Relaxed structures from a DFT study of Ruddlesden-Popper Sr2TiO4; (001) film at -0.5% biaxial strain

They can include metastable forms, forms that only their symmetry keeps from distorting, and reference structures, such as a clean host or a free molecule. Many lattices were held, and may come from another functional. Learned potentials proposed many of the starting structures, and made any amorphous part.

A crystal, started in the Ruddlesden–Popper n = 1 structure (Sr2TiO4), relaxed in PBEsol while clamped as a (001) film:
{"group": "I4/mmm", "cell": {"a": 3.853, "c": 12.54}, "sites": [["O", "4c", 0, 0.5, 0], ["O", "4e", 0, 0, 0.1585], ["Sr", "4e", 0, 0, 0.3545], ["Ti", "2a", 0, 0, 0]]}

A crystal, started in the Ruddlesden–Popper n = 1 structure (Sr2TiO4), relaxed in r2SCAN+rVV10 while clamped as a (001) film:
{"group": "I4/mmm", "cell": {"a": 3.857, "c": 12.597}, "sites": [["O", "4c", 0, 0.5, 0], ["O", "4e", 0, 0, 0.1581], ["Sr", "4e", 0, 0, 0.3542], ["Ti", "2a", 0, 0, 0]]}

A crystal, started in the Ruddlesden–Popper n = 1 structure (Sr2TiO4), relaxed in LDA while clamped as a (001) film:
{"group": "I4/mmm", "cell": {"a": 3.815, "c": 12.418}, "sites": [["O", "4c", 0, 0.5, 0], ["O", "4e", 0, 0, 0.1588], ["Sr", "4e", 0, 0, 0.3545], ["Ti", "2a", 0, 0, 0]]}
